Relaxed structures: amorphous SiO2/HfO2 with an oxide layer of 50% Ba and 50% Eu

Each slab has the added oxide between SiO2 below and HfO2 above. Learned potentials melted, quenched and relaxed it. DFT then relaxed only its middle, for up to 12 steps.

A slab (Ba4Eu4Hf24O106Si24), relaxed in r2SCAN:
162
Lattice="10.5 0 0 0 10.5 0 0 0 30" pbc="T T F"
O 6.974 1.133 5.436
O 4.211 0.313 5.617
O 9.504 0.503 5.626
O 8.792 3.213 5.626
O 1.548 0.157 5.66
Si 8.408 1.641 6.025
O 10.424 8.464 6.154
Si 5.689 0.572 6.287
Si 2.854 0.858 6.332
O 9.564 5.928 6.274
Si 0.152 10.073 6.319
O 3.076 2.492 6.407
Si 8.686 4.574 6.571
O 7.142 5.053 6.553
O 6.045 9.573 6.781
Si 9.586 7.378 7.051
O 4.683 4.481 7.169
O 8.088 7.968 7.15
O 5.433 1.809 7.323
Si 4.251 2.934 7.469
Si 5.97 5.375 7.616
O 8.391 1.663 7.659
O 5.741 6.997 7.695
Si 6.633 8.383 7.694
O 2.651 0.529 7.942
O 0.504 2.255 7.998
O 0.215 10.229 7.955
O 9.149 4.119 8.065
Si 9.465 2.589 8.461
Si 1.196 0.878 8.576
O 10.138 7.206 8.584
O 3.826 2.789 9.009
O 6.43 4.784 9.052
O 6.766 9.087 9.136
Si 0.271 6.593 9.942
O 9.183 2.241 9.992
O 0.767 5.012 9.99
O 0.952 0.913 10.193
O 1.567 7.525 10.327
Si 4.106 3.459 10.484
Si 6.342 5.278 10.587
O 6.675 6.884 10.591
O 4.716 4.946 10.747
Si 6.681 8.488 10.659
Si 10.24 1.634 11.04
O 5.132 2.427 11.212
O 2.667 3.55 11.214
O 9.766 6.674 11.253
Si 1.208 4.186 11.352
O 5.358 8.889 11.514
O 7.906 9.155 11.519
O 7.23 4.529 11.637
O 0.307 2.92 11.83
Si 2.136 8.043 11.753
O 2.449 9.632 11.801
O 9.426 0.707 12.079
O 3.476 7.239 12.215
O 1.048 5.234 12.583
Si 8.102 10.377 12.555
O 6.696 0.774 12.684
Si 5.341 1.78 12.659
Si 0.004 6.493 12.703
Si 4.782 8.052 12.81
O 0.963 7.796 12.886
O 3.897 1.08 12.956
Si 2.982 10.283 13.204
O 5.828 7.267 13.698
O 4.076 9.184 13.797
Ba 7.017 5.019 13.94
O 5.605 2.66 13.98
O 9.599 6.279 14.024
O 8.404 10.023 14.117
O 1.838 10.468 14.288
Eu 6.861 1.033 15.26
Eu 10.428 10.153 15.468
O 7.804 3.139 15.758
Hf 10.366 6.275 15.915
Ba 3.237 3 15.997
O 0.557 8.097 15.951
O 0.956 4.69 16.17
Ba 7.041 8.035 16.243
Ba 3.197 8.585 16.242
O 5.389 10.238 16.406
O 1.023 1.367 16.497
O 8.611 0.56 16.734
O 5.684 4.716 16.736
Eu 9.927 2.88 16.829
O 8.684 5.816 16.758
O 5.717 2.188 16.922
Si 6.696 3.489 16.934
O 4.965 7.134 16.904
Hf 5.247 0.486 18.246
O 7.633 3.745 18.249
Hf 4.911 5.85 18.336
O 3.53 1.757 18.436
O 3.259 4.448 18.359
O 10.254 9.535 18.409
O 10.43 4.245 18.605
O 10.441 6.75 18.57
O 3.039 6.943 18.585
Eu 1.626 0.453 18.733
O 10.128 1.697 18.726
O 6.925 6.519 18.735
O 6.697 9.4 18.716
O 3.773 9.642 18.849
Hf 8.624 0.254 18.905
O 6.932 1.38 18.913
Hf 8.717 5.51 18.882
Hf 1.605 5.489 19.009
O 5.318 4.165 19.841
Hf 3.546 3.016 20.042
Hf 10.375 8.247 20.041
Hf 7 8.019 20.123
Hf 3.209 8.197 20.144
Hf 6.925 2.917 20.184
Hf 10.38 2.974 20.258
O 1.555 9.318 20.297
O 1.726 4.126 20.416
O 8.628 4.162 20.445
O 5.075 7.223 20.44
O 8.646 9.316 20.365
O 8.7 6.833 20.536
O 1.637 1.674 20.573
O 5.094 1.694 20.634
O 1.588 6.811 20.619
O 8.681 1.585 20.671
O 3.384 8.031 22.249
O 3.38 2.784 22.254
O 6.891 2.781 22.257
O 10.388 2.783 22.257
O 6.892 8.031 22.251
O 10.386 8.032 22.25
O 3.382 0.254 22.449
O 6.888 0.254 22.447
O 3.386 5.503 22.45
O 6.884 5.502 22.446
O 10.383 5.502 22.45
O 10.384 0.255 22.452
Hf 1.634 1.37 22.741
Hf 5.135 1.368 22.733
Hf 8.636 1.372 22.739
Hf 1.634 6.617 22.732
Hf 5.136 6.618 22.734
Hf 8.635 6.62 22.732
Hf 3.383 4.032 23.841
Hf 6.884 4.034 23.84
Hf 10.384 4.032 23.843
Hf 3.383 9.279 23.836
Hf 6.887 9.283 23.836
Hf 10.384 9.28 23.837
O 1.636 2.736 24.217
O 5.131 2.737 24.205
O 8.639 2.737 24.216
O 1.637 7.983 24.206
O 5.136 7.986 24.205
O 8.638 7.986 24.207
O 1.633 5.179 24.264
O 5.136 5.179 24.267
O 8.631 5.181 24.264
O 1.633 10.425 24.267
O 5.135 10.427 24.259
O 8.634 10.429 24.266

A slab (Ba4Eu4Hf24O106Si24), relaxed in r2SCAN:
162
Lattice="10.5 0 0 0 10.5 0 0 0 30" pbc="T T F"
O 3.003 5.303 5.41
O 2.218 7.992 5.443
O 0.328 6.162 5.643
O 0.389 10.054 5.68
Si 1.937 6.441 5.948
O 3.007 0.001 5.973
O 3.948 2.685 5.963
O 8.006 0.011 6.101
O 5.602 4.932 6.19
O 9.13 8.247 6.169
Si 1.809 9.397 6.205
Si 4.059 4.326 6.256
O 8.254 5.712 6.407
Si 9.542 6.713 6.521
Si 9.46 9.825 6.464
Si 3.913 1.186 6.682
O 5.473 0.71 6.838
Si 6.841 5.403 7.187
Si 6.946 0.243 7.344
O 2.064 6.485 7.573
O 3.537 4.511 7.736
O 1.465 8.93 7.768
O 6.519 6.773 8.01
O 10.076 6.903 8.047
O 9.767 10.467 7.954
O 3.166 1.264 8.128
O 7.048 4.171 8.242
O 6.835 9.361 8.214
O 7.665 1.368 8.295
Si 1.074 7.456 8.408
Si 9.141 1.09 8.97
Si 6.793 7.977 9.069
O 10.055 2.446 9.206
O 2.062 3.209 9.326
Si 3.36 4.167 9.261
O 4.803 3.55 9.648
Si 6.378 3.77 9.647
Si 3.138 0.735 9.703
O 5.322 7.84 9.821
O 4.435 10.243 9.877
O 1.27 7.366 9.99
O 1.752 0.056 10.091
Si 0.656 3.271 10.101
O 3.074 5.441 10.207
O 7.87 7.846 10.258
O 0.49 4.884 10.443
O 8.895 0.468 10.477
O 7.079 2.522 10.454
Si 1.653 5.999 10.78
Si 4.828 9.003 10.822
O 6.84 4.82 10.9
O 3.405 1.705 11.036
O 0.885 2.597 11.563
Si 7.545 3.515 11.663
O 3.523 8.58 11.711
Si 7.455 8.173 11.845
O 6.14 9.197 11.78
O 9.093 3.42 11.966
Si 8.712 0.227 12.07
Eu 1.664 0.005 12.278
O 1.929 6.454 12.3
O 8.682 9.145 12.36
Si 3.699 2.239 12.575
O 3.977 3.801 12.72
O 10.042 0.919 12.779
Si 10.284 2.603 12.771
O 7.17 6.92 12.771
O 7.557 0.962 12.907
O 5.029 1.368 13.011
Si 2.844 7.679 12.951
O 6.763 3.368 13.064
Eu 5.402 5.475 13.14
O 2.523 1.596 13.497
Si 6.413 1.83 13.646
O 1.874 8.744 13.643
O 3.977 7.05 13.896
O 10.47 3.217 14.18
Ba 9.131 5.454 15.034
O 6.222 5.112 15.112
O 6.407 1.98 15.229
O 9.757 7.759 15.61
Ba 1.74 2.87 16.045
Hf 5.796 3.633 16.272
Ba 1.767 7.738 16.256
Ba 5.665 7.995 16.343
O 3.965 3.988 16.527
O 0.643 5.115 16.55
O 7.695 6.587 17.149
O 7.593 9.639 17.187
Hf 9.036 8.241 17.292
O 3.909 9.431 17.407
O 0.25 9.323 17.622
O 6.223 4.142 18.092
O 2.172 3.469 18.666
Eu 3.953 4.908 18.721
O 2.314 6.534 18.722
O 5.686 1.321 18.768
O 8.957 4.111 18.826
Eu 0.505 5.011 18.753
O 5.603 6.578 18.839
O 9.469 6.81 18.815
Hf 7.441 0.164 18.929
O 9.229 1.323 18.87
Hf 7.542 5.53 18.871
O 2.18 0.76 19.007
Hf 4.121 10.362 19.077
Hf 0.283 10.449 19.266
O 8.851 9.34 19.601
O 6.04 9.367 19.593
O 3.721 8.784 20.27
Hf 2.186 2.386 20.379
Hf 9.089 2.718 20.413
O 4.053 3.529 20.431
O 0.739 8.82 20.379
Hf 5.726 2.465 20.541
Hf 2.249 7.446 20.48
Hf 5.511 7.653 20.468
O 0.428 3.498 20.559
O 7.263 3.754 20.608
Hf 9.485 7.715 20.563
O 7.517 6.719 20.711
O 4.018 1.05 20.938
O 7.456 1.134 20.871
O 0.463 1.045 20.982
O 0.499 6.331 20.951
O 3.959 6.322 20.96
O 2.223 2.248 22.591
O 5.72 2.249 22.587
O 9.221 2.25 22.588
O 2.223 7.496 22.574
O 5.726 7.499 22.573
O 9.23 7.496 22.572
O 2.226 4.966 22.774
O 5.724 4.969 22.766
O 9.225 4.968 22.772
O 2.224 10.221 22.778
O 5.723 10.223 22.782
O 9.226 10.222 22.776
Hf 0.475 0.837 23.07
Hf 3.974 0.838 23.074
Hf 7.475 0.838 23.071
Hf 0.476 6.083 23.054
Hf 3.975 6.085 23.053
Hf 7.475 6.087 23.052
Hf 2.225 3.501 24.172
Hf 5.724 3.504 24.168
Hf 9.223 3.502 24.17
Hf 2.224 8.745 24.162
Hf 5.725 8.747 24.164
Hf 9.226 8.745 24.16
O 0.47 2.203 24.545
O 3.976 2.206 24.548
O 7.472 2.208 24.543
O 0.474 7.447 24.53
O 3.978 7.453 24.525
O 7.477 7.454 24.525
O 0.475 4.646 24.588
O 3.976 4.65 24.588
O 7.472 4.652 24.586
O 0.474 9.89 24.592
O 3.971 9.893 24.597
O 7.478 9.894 24.592

A slab (Ba4Eu4Hf24O106Si24), relaxed in r2SCAN:
162
Lattice="10.5 0 0 0 10.5 0 0 0 29" pbc="T T F"
O 5.545 3.432 5.133
O 0.218 3.483 5.129
O 7.656 1.917 5.202
O 2.867 2.865 5.167
O 0.972 0.906 5.265
O 0.403 8.743 5.322
O 8.999 10.304 5.322
O 10.279 6.094 5.439
O 8.203 4.44 5.538
Si 1.363 2.436 5.656
Si 7.058 3.302 5.75
Si 0.024 10.211 5.843
Si 9.795 4.607 5.889
O 2.228 7.192 5.852
Si 4.264 2.882 6.013
Si 7.805 0.562 6.067
Si 0.621 7.326 6.062
O 6.435 10.212 6.063
O 4.045 9.175 6.312
O 4.459 1.349 6.542
Si 5.028 10.358 6.845
Si 3.308 7.849 6.861
O 4.31 6.599 7.151
O 1.403 2.57 7.277
O 6.815 3.069 7.321
O 4.238 3.925 7.27
O 10.083 4.404 7.501
O 0.079 10.281 7.481
O 8.265 0.832 7.612
O 0.199 7.421 7.647
O 2.075 5.135 7.682
Si 3.682 5.298 7.904
Si 1.043 3.939 8.077
O 2.537 8.238 8.249
O 5.268 10.115 8.424
Si 9.358 0.05 8.533
Si 1.084 7.987 8.847
Si 6.846 3.325 8.897
O 8.821 9.151 9.146
O 6.312 4.833 9.258
O 5.875 2.185 9.483
O 8.349 3.284 9.466
O 3.72 5.731 9.503
O 1.364 3.568 9.608
O 9.855 0.986 9.704
O 7.507 7.041 10.028
Si 5.213 9.636 9.96
O 4.462 8.229 10.15
O 0.825 8.252 10.321
Si 7.983 8.531 10.406
O 10.029 5.206 10.524
Si 6.773 5.697 10.566
O 6.703 9.514 10.586
O 3.685 2.817 10.711
O 4.46 0.322 10.786
Si 5.019 1.898 10.832
Si 9.002 4.05 10.764
Si 4.071 6.747 10.761
Si 2.11 2.976 10.91
O 1.442 1.501 11.141
Si 10.311 1.392 11.184
O 5.466 6.139 11.424
O 7.691 4.758 11.517
O 9.571 2.76 11.632
O 8.774 8.477 11.815
O 3.065 6.93 11.973
O 5.906 2.14 12.095
O 10.047 0.253 12.247
O 1.805 3.817 12.256
Ba 0.566 6.363 12.439
Si 9.373 9.454 13.009
Ba 2.604 9.791 12.99
O 0.132 8.758 13.716
Si 1.674 3.32 13.858
Eu 6.794 1.401 13.951
O 8.261 10.122 13.951
O 2.004 1.724 14.064
O 4.897 0.375 14.43
O 0.192 3.721 14.372
Ba 4.832 5.802 14.368
O 2.844 4.132 14.657
O 5.823 3.236 14.795
Eu 3.92 2.244 15.447
O 3.359 8.128 15.365
Ba 10.281 0.665 15.643
O 8.062 4.633 15.774
O 6.496 7.453 15.927
Eu 5.259 9.296 15.95
O 7.416 1.566 16.225
Eu 10.093 4.498 16.389
Hf 6.672 3.638 16.626
O 1.599 5.895 16.613
O 4.591 3.978 16.891
Hf 2.412 7.783 17.114
O 2.226 2.451 17.203
O 1.459 9.721 17.184
O 4.575 1.325 17.476
O 9.661 2.513 17.5
Hf 2.782 4.526 17.608
O 9.29 6.329 17.608
Hf 7.478 7.269 17.613
O 6.678 9.516 17.717
O 9.246 9.884 17.678
O 3.715 6.362 17.842
O 3.886 9.279 17.803
O 6.512 5.537 17.986
Hf 2.674 0.61 18.071
Hf 7.752 0.795 18.123
O 6.872 2.783 18.477
O 1.079 4.404 18.808
O 1.089 7.731 18.831
Hf 10.465 9.494 19.149
O 1.08 0.828 19.286
Hf 5.15 2.27 19.259
Hf 10.41 2.644 19.306
Hf 5.05 6.123 19.32
Hf 10.319 6.141 19.32
O 6.406 7.654 19.316
Hf 5.285 9.371 19.335
O 6.326 0.638 19.61
O 4.048 4.202 19.565
O 9.08 0.945 19.744
O 3.77 0.725 19.797
O 9.273 4.319 19.814
O 9.205 7.846 19.781
O 3.986 7.798 19.903
O 5.075 2.537 21.412
O 10.326 2.538 21.413
O 5.078 6.039 21.414
O 10.328 6.039 21.415
O 5.077 9.538 21.414
O 10.327 9.538 21.413
O 2.548 2.536 21.608
O 7.799 2.536 21.607
O 2.548 6.034 21.609
O 7.799 6.035 21.609
O 2.549 9.534 21.609
O 7.798 9.535 21.609
Hf 3.662 0.785 21.896
Hf 8.912 0.785 21.896
Hf 3.662 4.285 21.897
Hf 8.914 4.285 21.897
Hf 3.663 7.785 21.898
Hf 8.913 7.786 21.897
Hf 1.077 2.534 22.997
Hf 6.326 2.534 22.997
Hf 1.077 6.033 22.999
Hf 6.327 6.033 22.998
Hf 1.077 9.532 22.998
Hf 6.327 9.533 22.997
O 2.222 0.783 23.419
O 5.03 0.789 23.37
O 7.472 0.783 23.42
O 10.281 0.787 23.37
O 2.223 4.284 23.422
O 5.031 4.287 23.369
O 7.473 4.283 23.421
O 10.28 4.287 23.371
O 2.221 7.781 23.422
O 5.03 7.788 23.372
O 7.471 7.783 23.421
O 10.28 7.789 23.373

A slab (Ba4Eu4Hf24O106Si24), relaxed in r2SCAN:
162
Lattice="10.5 0 0 0 10.5 0 0 0 30" pbc="T T F"
O 1.528 5.65 5.483
O 10.086 7.745 5.582
O 4.692 8.739 5.624
O 2.846 0.21 5.731
O 2.357 2.89 5.684
O 7.409 8.107 5.67
O 0.362 1.265 5.758
O 3.949 4.829 6.108
O 2.122 8.178 6.103
Si 1.901 1.433 6.246
Si 2.369 4.428 6.238
Si 0.961 7.053 6.164
O 8.904 10.155 6.152
Si 8.849 8.543 6.303
Si 3.306 9.261 6.33
O 8.444 2.309 6.383
O 6.804 4.389 6.396
Si 5.981 8.136 6.434
Si 9.491 1.085 6.604
Si 5.364 5.053 6.878
O 5.612 6.641 6.917
Si 8.04 3.655 7.207
O 9.398 4.539 7.459
O 1.598 4.3 7.693
O 0.579 6.617 7.681
O 6.166 9.104 7.742
O 1.927 1.31 7.879
O 8.875 8.168 7.878
O 3.611 9.394 7.93
O 9.86 1.13 8.191
Si 0.256 5.11 8.197
O 5.057 4.369 8.308
O 7.438 3.297 8.684
Si 4.966 9.235 8.821
Si 0.757 1.27 8.995
Si 6.09 3.85 9.482
Si 8.977 8.354 9.501
O 5.013 0.142 9.552
O 0.069 5.064 9.799
O 0.718 2.541 9.938
O 4.962 8.041 9.914
O 1.194 0.102 10.03
O 0.04 8.276 10.008
O 8.489 9.873 10.005
O 5.206 2.671 10.163
O 8.114 7.295 10.294
O 6.488 4.855 10.649
Si 5.223 1.181 10.741
Si 0.817 3.951 10.69
O 2.422 4.238 10.792
O 2.563 8.457 10.841
Si 1.119 9.172 10.784
O 6.713 0.929 11.296
Si 3.997 7.859 11.259
Si 8.016 0.009 11.394
O 4.132 6.214 11.407
Eu 6.695 6.683 11.751
O 4.164 1.031 11.951
Si 3.011 5.194 12.03
O 0.349 3.655 12.195
O 0.737 9.581 12.32
O 8.963 0.965 12.353
Eu 2.371 2.148 12.476
O 4.824 8.382 12.519
O 1.853 6.124 12.596
O 7.786 9.414 12.651
O 3.591 4.032 13.003
O 7.603 5.481 13.503
Eu 0.019 5.426 13.581
Si 8.328 0.157 13.695
Si 0.299 9.082 13.806
O 10.245 7.611 13.91
Ba 5.878 3.164 13.967
O 7.158 0.84 14.507
O 2.886 1.69 14.488
O 9.684 10.162 14.478
Ba 4.555 9.958 14.596
O 1.457 9.366 14.903
Si 7.73 5.736 15.12
O 1.373 4.734 15.217
O 9.295 5.611 15.535
O 7.078 7.192 15.49
Hf 2.389 3.186 15.805
O 0.614 1.96 16.034
O 6.995 4.55 15.974
O 4.3 3.581 16.163
Hf 0.65 0.084 16.409
Ba 0.571 7.157 16.685
O 5.949 9.573 17.108
O 9.576 9.56 17.177
O 2.323 9.816 17.199
Ba 9.572 3.761 17.33
Hf 7.075 7.921 17.321
Eu 5.535 4.474 17.748
O 1.942 3.429 17.764
O 8.559 6.794 18.127
O 5.848 6.745 18.321
O 0.621 0.624 18.712
O 4.117 0.838 18.769
O 7.633 1.115 18.821
O 3.619 5.31 18.762
O 0.903 5.442 18.872
Si 2.224 4.464 18.973
Hf 5.924 10.288 18.97
Hf 2.651 9.864 19.098
Hf 9.239 9.975 19.124
O 7.567 4.387 19.217
O 7.454 8.931 19.259
O 2.296 7.914 19.378
O 5.547 3.116 19.63
O 4.533 8.93 19.666
O 10.302 8.527 19.789
O 9.538 2.996 19.926
Hf 7.697 6.243 19.853
Hf 4.152 6.937 20.064
Hf 7.539 2.509 20.22
O 2.33 3.291 20.185
Hf 0.576 1.891 20.311
Hf 0.711 6.888 20.335
Hf 4.09 2.063 20.361
O 9.511 0.612 20.817
O 2.398 0.664 20.757
O 5.874 0.891 20.798
O 9.429 5.975 20.798
O 5.848 6.061 20.786
O 2.489 5.973 20.885
O 4.16 1.95 22.412
O 0.659 1.951 22.41
O 7.662 1.953 22.411
O 0.662 7.2 22.409
O 4.161 7.2 22.406
O 7.66 7.202 22.409
O 0.665 4.674 22.605
O 4.163 4.673 22.606
O 7.663 4.675 22.604
O 0.667 9.925 22.607
O 4.163 9.924 22.607
O 7.663 9.925 22.605
Hf 2.416 0.539 22.896
Hf 5.913 0.539 22.896
Hf 9.415 0.539 22.894
Hf 2.414 5.788 22.893
Hf 5.913 5.789 22.892
Hf 9.414 5.789 22.891
Hf 0.663 3.202 23.994
Hf 4.163 3.203 23.996
Hf 7.664 3.203 23.994
Hf 0.664 8.452 23.993
Hf 4.163 8.451 23.993
Hf 7.662 8.453 23.993
O 2.411 1.911 24.366
O 5.913 1.91 24.366
O 9.414 1.907 24.366
O 9.413 4.348 24.417
O 2.414 4.351 24.423
O 5.914 4.351 24.42
O 2.415 7.16 24.363
O 5.911 7.159 24.363
O 9.412 7.157 24.363
O 2.414 9.601 24.425
O 5.913 9.6 24.422
O 9.414 9.597 24.417

A slab (Ba4Eu4Hf24O106Si24), relaxed in r2SCAN:
162
Lattice="10.5 0 0 0 10.5 0 0 0 30" pbc="T T F"
O 2.196 9.582 5.485
O 3.457 1.497 5.624
O 4.907 9.695 5.643
O 2.229 6.995 5.77
O 3.56 4.339 5.867
O 10.252 8.343 6
Si 3.481 10.419 6.055
Si 1.383 8.343 6.203
O 7.583 8.795 6.255
Si 2.72 5.62 6.533
Si 3.714 2.834 6.554
Si 6.082 9.27 6.72
O 9.355 0.16 6.84
O 10.402 2.577 6.764
O 1.267 4.969 6.854
Si 9.071 9.065 6.911
O 5.261 2.635 7.074
O 6.335 0.138 7.535
Si 0.986 3.529 7.528
Si 9.438 1.567 7.62
O 5.471 8.047 7.583
O 2.467 2.821 7.651
O 3.37 10.364 7.695
O 7.912 2.169 7.773
O 3.667 6.087 7.78
O 1.453 8.596 7.809
Si 6.341 1.71 7.89
O 9.073 8.654 8.499
Si 4.519 7.212 8.592
Si 2.511 9.425 8.713
O 0.241 3.894 8.902
O 10.253 1.353 9.014
O 9.43 6.233 9.24
O 3.45 8.221 9.303
O 5.872 2.069 9.389
Si 8.925 7.658 9.747
O 1.802 10.311 9.83
O 5.09 6.391 9.853
Si 10.418 5.109 9.985
O 7.337 7.504 10.057
Si 0.556 0.793 10.308
O 7.008 4.8 10.446
Ba 3.24 4.145 10.464
O 1.302 5.629 10.516
Si 6.492 6.304 10.681
Si 6.247 1.587 10.919
O 6.131 0.03 10.994
O 9.486 4.342 11.128
O 9.675 8.038 11.093
O 1.264 1.971 11.18
O 10.127 0.011 11.331
O 7.699 2.336 11.294
Si 7.967 3.929 11.45
O 5.15 2.496 11.791
Ba 4.433 9.142 12.151
Si 10.049 9.144 12.237
O 6.216 6.535 12.259
Si 1.883 1.925 12.737
O 2.886 3.2 12.742
O 3.163 0.846 12.777
O 1.025 8.725 12.816
O 7.542 4.359 12.972
Si 4.379 1.966 13.161
O 8.97 9.363 13.374
O 5.579 0.796 13.58
Si 6.829 5.742 13.607
O 0.894 1.655 13.961
Ba 8.743 1.749 14.406
O 7.983 6.498 14.42
O 2.011 6.743 14.415
Si 1.498 8.269 14.358
O 5.554 8.797 14.463
O 4.363 2.72 14.595
O 5.64 5.444 14.625
O 2.785 9.157 14.832
Si 5.808 10.33 14.912
Eu 4.258 7.161 15.443
Eu 8.528 8.501 15.404
O 0.315 8.81 15.364
O 7.298 10.448 15.498
Eu 1.48 0.297 16.02
O 4.7 0.444 15.968
Si 4.446 2.071 16.072
Ba 1.039 4.943 16.077
O 9.18 3.564 16.415
Eu 7.607 5.284 16.6
O 9.927 0.99 16.679
O 2.971 2.191 16.756
O 5.761 2.742 16.751
O 9.272 6.778 16.802
O 6.098 7.161 16.829
O 3.035 6.495 17.131
Hf 9.382 2.26 18.04
O 1.787 0.338 18.229
O 7.675 3.706 18.465
O 0.712 5.942 18.475
O 0.736 8.511 18.532
O 7.954 8.789 18.465
O 0.766 3.104 18.556
O 4.199 8.491 18.628
Hf 6.001 2.485 18.708
O 4.168 3.583 18.666
Hf 2.373 7.328 18.736
Hf 9.574 7.271 18.742
Hf 6.152 7.681 18.703
O 7.491 1.153 18.833
O 7.702 6.265 18.772
Hf 2.65 2.087 18.904
O 4.606 1.045 19.047
O 9.791 0.706 19.639
O 5.532 6.203 19.92
Hf 0.876 10.039 19.946
Hf 0.711 4.632 20.036
Hf 8.069 10.091 19.973
Hf 7.882 4.794 20.148
Hf 4.103 9.921 20.081
Hf 4.192 4.814 20.184
O 2.546 5.931 20.152
O 9.589 5.954 20.337
O 6.08 9.15 20.387
O 2.495 0.749 20.489
O 9.454 3.479 20.504
O 2.482 8.664 20.52
O 9.566 8.75 20.523
O 2.449 3.432 20.569
O 6.052 3.525 20.551
O 0.762 4.644 22.191
O 4.261 4.642 22.192
O 7.763 4.644 22.191
O 0.762 9.892 22.173
O 4.258 9.891 22.173
O 7.76 9.892 22.175
O 0.763 2.121 22.382
O 4.266 2.118 22.381
O 7.765 2.12 22.383
O 0.762 7.365 22.374
O 4.263 7.366 22.376
O 7.762 7.365 22.375
Hf 2.515 3.235 22.677
Hf 6.014 3.234 22.678
Hf 9.513 3.236 22.677
Hf 2.513 8.483 22.658
Hf 6.013 8.482 22.657
Hf 9.513 8.481 22.658
Hf 0.764 0.646 23.761
Hf 4.264 0.644 23.761
Hf 7.765 0.646 23.762
Hf 0.762 5.902 23.771
Hf 4.262 5.903 23.771
Hf 7.762 5.902 23.772
O 2.511 4.61 24.146
O 6.012 4.611 24.146
O 9.511 4.61 24.147
O 2.514 9.857 24.126
O 6.011 9.857 24.125
O 9.516 9.855 24.126
O 2.514 1.796 24.197
O 6.016 1.795 24.2
O 9.514 1.794 24.199
O 2.512 7.052 24.191
O 6.012 7.052 24.193
O 9.512 7.051 24.193

A slab (Ba4Eu4Hf24O106Si24), relaxed in r2SCAN:
162
Lattice="10.5 0 0 0 10.5 0 0 0 30" pbc="T T F"
O 2.8 1.732 5.413
O 3.78 4.45 5.507
O 2.109 9.531 5.646
O 5.702 6.305 5.762
O 2.849 6.98 5.839
Si 3.501 2.99 6.196
Si 4.111 5.93 6.157
O 8.087 7.658 6.232
Si 2.239 0.499 6.344
O 0.204 7.961 6.544
Si 1.842 8.138 6.488
O 8.111 5.045 6.634
Si 7.133 6.383 6.634
O 4.866 2.257 6.686
O 9.102 10.183 6.749
O 0.777 1.049 6.771
Si 9.228 8.556 7.002
O 8.94 2.442 7.059
Si 9.775 1.052 7.358
O 2.535 3.349 7.46
O 3.264 0.193 7.625
Si 8.142 3.76 7.66
O 4.159 5.885 7.781
O 6.579 3.515 7.938
O 2.259 8.384 8.056
Si 5.511 2.351 8.16
O 6.653 6.576 8.176
O 4.837 8.443 8.19
Si 3.508 9.333 8.519
Si 5.133 6.892 8.625
O 8.918 8.432 8.592
O 6.283 1.079 8.806
O 9.939 0.973 8.978
Si 2.794 3.078 9.03
O 4.367 2.756 9.229
O 8.663 4.085 9.17
O 1.837 1.934 9.572
O 2.406 4.476 9.763
O 3.654 9.709 10.05
Si 0.492 1.282 10.167
O 4.859 6.555 10.158
Si 8.582 8.59 10.183
Si 6.928 0.839 10.295
O 8.023 10.149 10.408
Si 7.928 3.814 10.622
O 7.584 2.225 10.793
O 6.451 4.502 10.809
O 7.315 7.734 10.752
O 1.001 10.448 10.899
O 9.899 8.158 11.031
O 5.641 0.574 11.274
O 10.303 2.196 11.284
Si 2.301 5.103 11.253
Si 5.296 5.532 11.334
O 1.657 6.592 11.295
Si 4.458 9.958 11.421
O 8.977 4.257 11.783
O 3.857 4.92 11.85
O 1.303 4.159 12.093
Si 0.461 7.441 12.107
O 5.146 8.667 12.056
Si 10.348 3.464 12.295
Si 6.578 7.844 12.251
Si 1.628 10.301 12.396
O 3.282 10.494 12.396
O 5.983 6.33 12.555
O 1.269 8.741 12.774
O 10.238 6.603 13.232
O 7.479 8.454 13.359
O 1.054 0.79 13.48
O 10.243 3.23 13.876
Ba 9.265 10.006 14.033
Ba 5.234 2.649 14.195
Eu 9.551 5.252 15.008
Ba 3.447 9.639 15.077
O 2.989 1.757 15.171
Hf 1.027 2.248 15.404
O 5.31 0.825 15.845
O 7.543 4.869 15.846
O 8.14 0.185 16.097
O 0.333 0.645 16.117
O 0.827 5.931 16.165
O 4.771 3.651 16.383
O 10.163 3.558 16.469
O 2.761 7.827 16.64
O 5.567 8.53 16.677
Eu 5.557 5.662 16.833
O 2.057 3.083 16.978
Si 1.286 7.267 17.019
O 0.168 8.439 16.986
Hf 3.879 1.958 17.104
Hf 6.527 10.281 17.187
Hf 9.673 10.191 17.547
O 3.376 10.331 17.616
Eu 8.134 3.543 17.731
Hf 0.95 4.462 17.956
O 6.042 1.643 18.206
Hf 4.202 8.51 18.174
O 8.05 9.265 18.176
O 9.05 1.549 18.32
O 1.505 6.442 18.431
O 9.546 5.27 18.486
O 4.295 6.547 18.473
O 6.538 4.922 18.566
O 3.083 1.889 19.01
O 5.636 9.766 19.195
O 10.484 10.31 19.43
O 2.59 4.386 19.496
O 0.203 3.362 19.632
O 2.97 8.329 19.81
Eu 2.273 10.396 19.838
Hf 5.947 1.111 20.122
Hf 2.83 6.33 20.063
Hf 9.705 1.628 20.171
O 8.142 3.442 20.257
Hf 9.64 4.942 20.445
O 5.089 3.082 20.484
Hf 6.282 4.702 20.491
Ba 8.056 8.62 20.54
Hf 3.031 2.846 20.677
O 7.871 0.797 20.89
O 4.194 0.829 21.038
O 1.166 1.471 21.043
O 4.612 5.856 20.997
O 0.886 5.976 20.978
O 7.933 5.984 20.977
O 2.727 4.623 22.613
O 6.227 4.622 22.615
O 9.726 4.624 22.617
O 2.727 9.872 22.614
O 6.226 9.873 22.615
O 9.725 9.874 22.613
O 2.727 1.899 22.81
O 6.227 1.9 22.811
O 9.726 1.9 22.811
O 2.727 7.15 22.812
O 6.228 7.149 22.811
O 9.728 7.151 22.808
Hf 0.976 0.787 23.096
Hf 4.477 0.787 23.098
Hf 7.976 0.788 23.098
Hf 0.976 6.037 23.099
Hf 4.477 6.037 23.099
Hf 7.977 6.037 23.099
Hf 2.727 3.373 24.197
Hf 6.227 3.374 24.199
Hf 9.727 3.373 24.199
Hf 2.727 8.623 24.198
Hf 6.228 8.622 24.198
Hf 9.727 8.622 24.197
O 0.976 2.226 24.622
O 4.477 2.227 24.623
O 7.977 2.228 24.624
O 0.98 4.668 24.571
O 4.473 4.668 24.572
O 7.974 4.669 24.573
O 0.976 7.477 24.623
O 4.478 7.477 24.623
O 7.979 7.476 24.624
O 0.975 9.918 24.569
O 4.476 9.917 24.572
O 7.976 9.917 24.571
